Relaxed point defects in Sc2Si2O7 (Fd-3m)

Each is one defect in a periodic cell, named by the atoms that it adds and removes. Nearby atoms may have rearranged, and its site needn't be the most stable one. Unless it was free, the lattice is the bulk crystal's, which may come from another functional.

One interstitial Se atom (O56Sc16SeSi16, charge -2), loosely relaxed in r2SCAN:
89
Lattice="0 9.2863 0 -9.2863 0 0 0 0 9.2863" pbc="T T T"
Sc -6.948 2.298 0.009
Si -6.965 6.936 0.046
Sc -4.633 4.695 0.084
Sc -2.436 6.919 0.108
O -2.747 5.044 0.411
O -1.069 3.393 0.63
O -5.823 8.19 0.611
O -3.245 8.827 0.925
O -6.519 5.682 1.101
O -8.129 1.146 1.168
O -5.284 1.086 1.17
O -1.541 1.197 1.18
O -3.482 2.879 1.155
O -8.145 3.887 1.163
O -0.582 5.79 1.164
O -8.103 7.651 1.239
O -5.822 3.412 1.649
O -1.102 8.13 1.665
Se -4.178 6.301 1.864
Sc -0.026 2.427 2.216
Si -2.149 0.048 2.322
Si -4.641 2.296 2.318
Si -6.987 4.585 2.323
Sc -2.39 4.698 2.291
Si -0.012 6.909 2.342
Sc -4.613 8.534 2.292
Sc -7.301 9.238 2.513
O -3.491 1.089 2.963
O -8.151 5.751 3.056
O -1.127 0.71 3.517
O -5.814 1.596 3.492
O -7.695 3.397 3.468
O -3.971 3.412 3.499
O -1.188 3.467 3.469
O -1.182 6.264 3.488
O -8.682 8.074 3.548
O -2.932 8.194 3.503
O -5.921 5.142 3.598
O -5.989 8.218 3.669
O -8.14 1.091 4.031
O -3.426 5.685 4.204
Sc -2.345 2.302 4.615
Sc -6.894 6.705 4.568
Si -2.365 6.934 4.641
Si -6.974 2.288 4.654
Si -4.646 4.586 4.663
Sc -0.062 4.613 4.669
Si -0.035 9.245 4.723
Sc -4.834 9.238 4.983
O -5.789 3.397 5.374
O -1.225 8.116 5.359
O -6.353 1.091 5.818
O -3.489 1.147 5.806
O -0.708 1.133 5.833
O -8.13 2.961 5.806
O -3.484 3.885 5.82
O -8.14 5.751 5.817
O -5.38 5.752 5.83
O -1.596 5.801 5.818
O -3.557 7.654 5.783
O -8.206 8.568 5.885
O -1.151 3.45 6.242
O -5.867 8.074 6.362
Si -0.001 2.3 6.964
Sc -4.532 2.427 6.991
Sc -6.978 4.637 7.032
Si -2.304 4.632 6.963
Si -4.66 6.909 6.975
Sc -0.043 6.891 7.002
Si -7.043 9.244 6.999
Sc -2.297 9.254 6.962
O -3.484 5.79 7.537
O -8.151 1.137 7.673
O -2.948 3.388 8.027
O -1.057 5.26 8.022
O -5.837 0.71 8.093
O -1.155 1.59 8.127
O -8.563 3.45 8.118
O -5.812 6.264 8.145
O -3.987 8.127 8.07
O -5.793 3.467 8.151
O -7.68 8.12 8.191
O -1.188 8.085 8.151
O -3.501 1.194 8.505
O -8.141 5.803 8.564
Si -4.643 0.047 9.117
Si -2.31 2.323 9.273
Si -9.284 4.633 9.268
Sc 0 9.254 9.261

One interstitial Se atom (O56Sc16SeSi16), loosely relaxed in r2SCAN:
89
Lattice="0 9.2863 0 -9.2863 0 0 0 0 9.2863" pbc="T T T"
Si -2.338 2.323 0.027
Sc -6.983 2.496 0.01
Sc -2.29 7.057 0.162
O -5.797 8.105 0.648
O -7.512 0.777 0.68
O -1.169 3.49 0.732
O -5.204 1.2 1.12
O -6.256 5.836 1.145
O -8.186 7.598 1.073
O -3.499 3.064 1.169
O -8.081 4.051 1.165
O -3.5 5.817 1.18
O -0.702 5.784 1.184
O -3.551 8.562 1.21
Se -0.082 0.89 1.35
O -1.957 1.179 1.325
O -5.813 3.524 1.619
O -1.349 7.997 1.788
Sc -4.747 7.008 2.225
Si -4.678 2.321 2.306
Si -6.881 4.747 2.338
Si -0.011 6.973 2.305
Sc -7.039 0.067 2.408
Sc -2.416 4.64 2.376
Si -2.466 9.216 2.439
Sc -9.078 2.863 2.499
O -8.076 5.878 2.989
O -3.605 1.111 3.111
O -5.923 1.701 3.382
O -3.981 3.462 3.482
O -7.56 3.636 3.543
O -5.732 5.384 3.47
O -5.831 8.15 3.467
O -8.62 8.162 3.47
O -1.325 0.606 3.621
O -1.229 3.545 3.591
O -1.107 6.262 3.553
O -3.098 8.065 3.559
O -8.2 1.284 3.981
O -3.407 5.736 4.011
Sc -2.358 2.223 4.607
Si -6.946 2.363 4.64
Sc -7.045 7.028 4.595
Si -0.029 0.018 4.665
Si -4.605 4.64 4.655
Si -2.297 6.938 4.67
Sc -4.593 9.166 4.686
Sc -0.092 4.695 4.788
O -5.783 3.496 5.324
O -1.119 8.08 5.372
O -6.194 1.169 5.712
O -8.049 8.659 5.721
O -3.469 1.105 5.831
O -0.684 1.161 5.839
O -8.117 3.075 5.795
O -3.47 3.911 5.821
O -8.104 5.831 5.809
O -5.29 5.782 5.816
O -1.632 5.775 5.854
O -3.43 7.606 5.854
O -5.724 8.11 6.219
O -1.143 3.495 6.314
Si -6.833 0.009 6.837
Si -9.269 2.359 6.943
Sc -6.844 4.696 6.896
Sc -4.631 2.274 6.966
Si -2.345 4.599 6.993
Sc -0.096 6.786 7.006
Si -4.602 6.932 6.984
Sc -2.348 9.261 7.033
O -7.986 1.243 7.451
O -3.484 5.752 7.659
O -5.711 0.662 8.022
O -7.501 8.043 7.958
O -1.138 1.614 8.129
O -5.761 3.496 8.089
O -2.989 3.455 8.146
O -1.164 5.293 8.135
O -5.781 6.254 8.118
O -1.156 8.055 8.125
O -8.605 3.458 8.17
O -3.93 8.1 8.153
O -3.442 1.137 8.592
O -8.131 5.792 8.574
Sc -8.932 9.239 8.627
Sc -4.576 4.644 9.244
Si -4.656 0.01 9.282
Si -0.023 4.651 9.285
Si -6.963 6.961 9.266

One interstitial Se atom (O56Sc16SeSi16, charge +2), loosely relaxed in r2SCAN:
89
Lattice="0 9.2863 0 -9.2863 0 0 0 0 9.2863" pbc="T T T"
Sc -4.681 4.606 0.042
Si -9.265 4.7 0.022
Sc -1.403 0.113 0.112
Sc -7.005 2.45 0.14
Si -2.358 2.527 0.055
O -5.655 8.028 0.632
O -1.22 3.646 0.747
O -5.335 1.146 1.138
O -3.584 3.078 1.145
O -3.498 5.816 1.14
O -0.67 5.955 1.096
O -3.33 8.67 1.123
O -8.156 4.033 1.208
O -6.236 5.758 1.172
O -7.99 7.629 1.166
O -8.251 1.36 1.357
O -1.782 1.465 1.463
O -5.87 3.467 1.669
O -1.097 8.293 1.785
Si -4.686 2.326 2.325
Si -9.285 7.034 2.329
Sc -4.637 7.005 2.284
Sc -7.011 0.133 2.446
Sc -0.107 2.432 2.432
Si -6.99 4.668 2.365
Sc -2.37 4.713 2.384
Si -2.361 0.057 2.527
O -8.12 5.865 3
O -3.587 1.145 3.075
O -1.162 6.306 3.445
O -5.809 8.158 3.439
O -5.871 1.669 3.464
O -7.688 3.545 3.542
O -3.992 3.481 3.478
O -5.806 5.343 3.486
O -3.032 8.123 3.512
O -8.571 8.182 3.487
O -1.221 0.749 3.644
O -1.241 3.58 3.581
O -3.471 5.788 3.94
O -8.16 1.21 4.03
Sc -4.685 0.051 4.598
Si -4.645 4.638 4.638
Sc -6.919 6.94 4.598
Si -2.304 6.921 4.614
Si -9.265 0.022 4.697
Si -6.992 2.367 4.665
Sc -2.349 2.38 4.732
Sc -9.281 4.688 4.666
O -5.805 3.485 5.342
O -1.121 8.083 5.293
O -3.5 1.14 5.815
O -6.237 1.172 5.754
O -3.47 3.941 5.788
O -8.068 5.803 5.8
O -5.299 5.791 5.789
O -1.599 5.767 5.765
O -3.44 7.589 5.776
O -8.079 8.609 5.808
O -0.674 1.101 5.949
O -8.118 3.002 5.865
O -5.735 8.103 6.204
O -1.162 3.446 6.306
Sc -2.344 9.084 6.707
Si -6.817 9.282 6.842
Sc -6.935 4.594 6.945
Si -2.302 4.615 6.92
Si -4.609 6.932 6.931
Sc -9.218 6.957 6.947
Si -9.284 2.332 7.032
Sc -4.643 2.291 6.995
O -7.989 1.168 7.626
O -3.44 5.775 7.589
O -5.653 0.632 8.023
O -7.486 7.996 7.993
O -1.224 8.017 8.015
O -3.033 3.512 8.121
O -1.12 5.294 8.081
O -5.734 6.206 8.103
O -3.896 8.088 8.088
O -5.81 3.442 8.157
O -8.57 3.49 8.18
O -1.094 1.785 8.291
O -8.077 5.808 8.606
O -3.326 1.121 8.669
Sc -2.337 6.703 9.084
Se -8.141 9.235 9.228
Si -6.818 6.845 9.281
Si -4.589 9.267 9.264

One interstitial Se atom (O56Sc16SeSi16, charge +4), loosely relaxed in r2SCAN:
89
Lattice="0 9.2863 0 -9.2863 0 0 0 0 9.2863" pbc="T T T"
Si -2.364 2.395 0.026
Si -0.079 4.679 0.029
Sc -0.328 0.182 0.173
Sc -7.157 2.652 0.186
O -5.732 8.048 0.5
O -1.24 3.555 0.743
O -5.344 1.074 1.071
O -3.578 3.013 1.142
O -3.508 5.825 1.15
O -0.7 5.892 1.145
O -8.047 7.653 1.081
O -1.742 1.24 1.237
O -8.21 4.063 1.237
O -6.259 5.748 1.184
O -3.431 8.575 1.181
O -8.288 1.319 1.316
O -5.898 3.458 1.682
O -1.14 8.216 1.678
Si -4.692 2.337 2.336
Si -0.016 7.013 2.332
Si -2.363 0.028 2.391
Sc -0.142 2.421 2.422
Si -7.001 4.677 2.394
Sc -2.366 4.695 2.358
Sc -4.603 6.917 2.425
Sc -7.16 0.185 2.651
O -3.578 1.144 3.008
O -8.119 5.89 3.017
O -5.842 8.157 3.421
O -5.896 1.679 3.46
O -4 3.487 3.485
O -5.812 5.344 3.498
O -1.172 6.319 3.482
O -3.027 8.128 3.496
O -8.653 8.215 3.46
O -1.24 0.745 3.552
O -7.712 3.556 3.556
O -1.252 3.573 3.57
O -3.493 5.809 3.957
O -8.21 1.238 4.063
Si -4.649 4.641 4.639
Sc -6.933 6.913 4.615
Si -2.327 6.966 4.64
Sc -4.6 9.268 4.6
Si -0.079 0.029 4.678
Si -7.001 2.394 4.678
Sc -2.355 2.359 4.703
Sc -0.025 4.689 4.674
O -5.812 3.499 5.343
O -1.186 8.129 5.339
O -6.26 1.186 5.75
O -3.509 1.154 5.822
O -3.493 3.961 5.808
O -8.12 5.825 5.824
O -5.322 5.795 5.792
O -1.642 5.81 5.807
O -3.48 7.641 5.793
O -8.16 8.574 5.752
O -0.703 1.148 5.889
O -8.118 3.017 5.89
O -5.794 8.106 6.197
O -1.173 3.484 6.317
Si -6.964 9.276 6.664
Sc -4.603 2.429 6.915
Sc -6.943 4.609 6.915
Si -4.622 6.936 6.933
Sc -0.113 6.916 6.912
Sc -2.3 9.25 6.909
Si -0.017 2.334 7.011
Si -2.326 4.644 6.964
O -3.479 5.797 7.638
O -8.051 1.08 7.653
O -5.735 0.5 8.048
O -3.028 3.5 8.126
O -1.185 5.342 8.127
O -5.792 6.197 8.105
O -7.472 8.054 8.054
O -3.882 8.108 8.104
O -1.142 1.682 8.214
O -5.842 3.422 8.157
O -8.652 3.461 8.213
O -1.108 8.156 8.152
O -3.433 1.187 8.571
O -8.159 5.751 8.572
Se -6.902 9.23 9.233
Sc -4.598 4.608 9.258
Si -6.963 6.661 9.274
Sc -2.293 6.912 9.253
Si -4.342 9.276 9.272

One interstitial Se atom (O56Sc16SeSi16, charge -1, atomic moments summing to 0.8 μB), loosely relaxed in r2SCAN:
89
Lattice="0 9.2863 0 -9.2863 0 0 0 0 9.2863" pbc="T T T"
Sc -6.967 2.293 0.002
Sc -4.688 4.652 0.042
Si -6.965 6.932 0.039
Sc -2.376 6.996 0.052
O -2.831 5.17 0.481
O -5.791 8.157 0.603
O -1.12 3.442 0.66
O -3.227 8.793 0.906
O -6.524 5.671 1.091
O -8.125 1.145 1.177
O -5.276 1.054 1.183
O -1.546 1.204 1.184
O -3.488 2.892 1.164
O -8.161 3.882 1.167
O -0.584 5.8 1.166
O -8.089 7.653 1.238
O -5.832 3.396 1.638
O -1.091 8.132 1.652
Se -4.156 6.174 1.871
Sc -0.017 2.414 2.233
Si -2.138 0.044 2.324
Si -4.643 2.285 2.322
Si -6.992 4.58 2.319
Sc -2.332 4.649 2.331
Si 0.001 6.911 2.343
Sc -4.581 8.48 2.26
Sc -7.288 9.24 2.522
O -3.502 1.058 2.954
O -8.143 5.75 3.055
O -1.13 0.706 3.52
O -5.815 1.588 3.494
O -7.685 3.404 3.473
O -3.959 3.397 3.51
O -1.166 3.447 3.499
O -1.177 6.253 3.487
O -8.675 8.074 3.548
O -2.923 8.163 3.474
O -5.888 5.16 3.565
O -5.952 8.185 3.63
O -8.142 1.099 4.029
O -3.42 5.678 4.214
Sc -2.339 2.295 4.635
Sc -6.887 6.709 4.561
Si -2.359 6.932 4.645
Si -6.976 2.291 4.655
Si -4.642 4.58 4.67
Sc -0.052 4.618 4.683
Si -0.031 9.249 4.721
Sc -4.845 9.24 4.968
O -5.795 3.404 5.364
O -1.224 8.121 5.351
O -6.352 1.099 5.821
O -3.502 1.149 5.806
O -0.714 1.141 5.835
O -8.136 2.97 5.812
O -3.488 3.881 5.836
O -8.133 5.762 5.813
O -5.383 5.751 5.822
O -1.589 5.806 5.827
O -3.558 7.66 5.769
O -8.209 8.575 5.888
O -1.161 3.462 6.266
O -5.869 8.075 6.355
Sc -2.294 9.267 6.94
Si -0.012 2.309 6.974
Sc -4.551 2.422 6.988
Sc -6.995 4.624 7.018
Si -2.313 4.644 6.968
Si -4.663 6.911 6.963
Sc -0.026 6.906 6.987
Si -7.043 9.248 6.996
O -3.486 5.803 7.536
O -8.156 1.142 7.677
O -5.844 0.705 8.096
O -1.167 1.613 8.132
O -5.822 3.449 8.135
O -2.979 3.438 8.079
O -8.59 3.46 8.126
O -1.102 5.291 8.066
O -5.808 6.253 8.143
O -3.974 8.13 8.059
O -1.166 8.112 8.129
O -7.673 8.122 8.191
O -3.506 1.203 8.51
O -8.15 5.807 8.556
Si -4.646 0.044 9.104
Si -2.32 2.328 9.281
Si -0.004 4.643 9.274
Sc -9.265 9.267 9.259

One interstitial Se atom (O56Sc16SeSi16, charge +1, atomic moments summing to 0.9 μB), loosely relaxed in r2SCAN:
89
Lattice="0 9.2863 0 -9.2863 0 0 0 0 9.2863" pbc="T T T"
Si -2.355 2.513 0.035
Si -9.272 4.703 0.015
Si -6.852 6.862 0.028
Se -8.099 0.094 0.088
Sc -1.322 0.114 0.114
Sc -7.007 2.405 0.053
Sc -4.705 4.596 0.066
O -1.215 3.628 0.738
O -5.656 8.034 0.66
O -5.293 1.137 1.129
O -3.573 3.07 1.135
O -3.502 5.808 1.142
O -0.703 5.928 1.109
O -3.312 8.65 1.111
O -8.159 4.062 1.184
O -6.214 5.73 1.16
O -7.955 7.451 1.265
O -1.774 1.449 1.447
O -8.116 1.481 1.479
O -5.86 3.454 1.648
O -1.079 8.276 1.792
Si -4.685 2.314 2.312
Si -6.992 4.642 2.349
Si -9.268 6.998 2.336
Sc -4.64 6.984 2.299
Sc -7.011 0.047 2.4
Sc -0.131 2.439 2.433
Sc -2.357 4.718 2.377
Si -2.357 0.037 2.512
O -3.576 1.135 3.065
O -8.143 5.803 3.058
O -5.861 1.649 3.45
O -7.678 3.509 3.506
O -3.991 3.474 3.47
O -5.809 5.33 3.479
O -1.171 6.303 3.45
O -5.796 8.129 3.465
O -3.033 8.112 3.505
O -8.572 8.154 3.51
O -1.217 0.74 3.626
O -1.246 3.589 3.591
O -3.479 5.786 3.942
O -8.161 1.187 4.06
Sc -4.705 0.077 4.588
Si -6.994 2.351 4.639
Si -4.65 4.629 4.628
Sc -6.934 6.937 4.61
Si -2.309 6.921 4.622
Si -9.272 0.015 4.699
Sc -2.33 2.372 4.74
Sc -9.271 4.689 4.672
O -5.809 3.479 5.326
O -1.14 8.093 5.299
O -6.214 1.161 5.726
O -3.501 1.143 5.807
O -8.142 3.062 5.802
O -3.478 3.943 5.785
O -8.084 5.822 5.819
O -5.312 5.786 5.786
O -1.612 5.77 5.769
O -3.459 7.589 5.78
O -8.099 8.589 5.829
O -0.706 1.115 5.923
O -5.767 8.107 6.227
O -1.171 3.451 6.305
Sc -2.366 9.086 6.722
Si -6.852 0.03 6.858
Sc -6.944 4.605 6.936
Si -2.309 4.624 6.92
Si -4.638 6.936 6.936
Si -9.265 2.338 6.998
Sc -4.642 2.303 6.978
Sc -9.168 7.001 6.999
O -7.954 1.266 7.445
O -3.459 5.78 7.59
O -5.655 0.661 8.028
O -1.233 8.024 8.024
O -5.797 3.466 8.126
O -3.033 3.506 8.11
O -1.14 5.299 8.091
O -5.766 6.229 8.107
O -7.504 8.085 8.082
O -3.921 8.09 8.088
O -8.571 3.512 8.153
O -1.078 1.791 8.274
O -3.31 1.111 8.648
O -8.099 5.832 8.587
Sc -2.361 6.719 9.09
Si -4.578 9.271 9.268

One interstitial Se atom (O56Sc16SeSi16, charge +3, atomic moments summing to 0.8 μB), loosely relaxed in r2SCAN:
89
Lattice="0 9.2863 0 -9.2863 0 0 0 0 9.2863" pbc="T T T"
Si -4.684 0.035 0.03
Sc -1.833 0.027 0.024
Si -9.215 4.642 0.005
Sc -6.939 2.468 0.14
Si -2.365 2.543 0.069
Sc -4.675 4.677 0.052
O -1.173 3.594 0.722
O -5.757 8.11 0.671
O -0.618 5.893 1.074
O -8.073 7.657 1.09
O -8.178 1.232 1.229
O -5.379 1.199 1.195
O -3.54 3.122 1.205
O -8.115 3.986 1.199
O -6.24 5.8 1.189
O -3.464 5.856 1.154
O -3.487 8.752 1.242
O -1.746 1.405 1.404
O -5.836 3.508 1.688
O -1.214 8.208 1.677
Si -0.021 7.017 2.299
Sc -4.599 7.061 2.29
Si -4.673 2.362 2.363
Sc -0.08 2.37 2.366
Si -6.972 4.684 2.373
Sc -2.414 4.679 2.415
Sc -6.954 0.128 2.466
Si -2.367 0.07 2.541
O -8.121 5.867 2.981
O -3.543 1.202 3.12
O -1.17 6.29 3.418
O -8.585 8.194 3.407
O -5.839 1.686 3.506
O -7.673 3.538 3.535
O -3.984 3.512 3.515
O -1.204 3.525 3.523
O -5.81 5.359 3.515
O -3.02 8.141 3.542
O -5.782 8.17 3.479
O -1.176 0.721 3.591
O -8.119 1.201 3.986
O -3.474 5.803 3.959
Si -9.219 0.005 4.639
Sc -9.248 4.663 4.598
Sc -6.883 6.929 4.615
Si -2.295 6.915 4.607
Sc -4.682 0.071 4.663
Si -6.978 2.374 4.682
Sc -2.379 2.409 4.7
Si -4.655 4.668 4.672
O -1.066 8.052 5.251
O -5.811 3.512 5.36
O -6.242 1.188 5.796
O -3.474 3.958 5.806
O -8.05 5.765 5.762
O -5.285 5.827 5.826
O -1.58 5.757 5.755
O -3.396 7.609 5.808
O -8.032 8.582 5.758
O -0.629 1.08 5.886
O -3.465 1.154 5.854
O -8.119 2.979 5.87
O -1.174 3.417 6.294
O -5.694 8.145 6.273
Sc -2.199 9.112 6.604
Sc -6.924 4.583 6.932
Si -2.291 4.609 6.914
Sc -9.24 6.883 6.878
Si -6.841 9.285 6.863
Si -0.023 2.304 7.012
Si -4.557 6.981 6.982
Sc -4.599 2.299 7.05
O -3.393 5.81 7.612
O -8.078 1.088 7.651
O -7.531 8.024 8.021
O -1.17 7.985 7.984
O -5.759 0.674 8.104
O -3.02 3.547 8.144
O -1.062 5.252 8.051
O -5.688 6.279 8.149
O -1.21 1.682 8.211
O -8.58 3.412 8.189
O -5.781 3.481 8.169
O -3.839 8.177 8.17
O -8.028 5.759 8.58
O -3.486 1.246 8.748
Sc -2.187 6.602 9.12
Se -8.439 9.186 9.176
Si -6.839 6.866 9.284
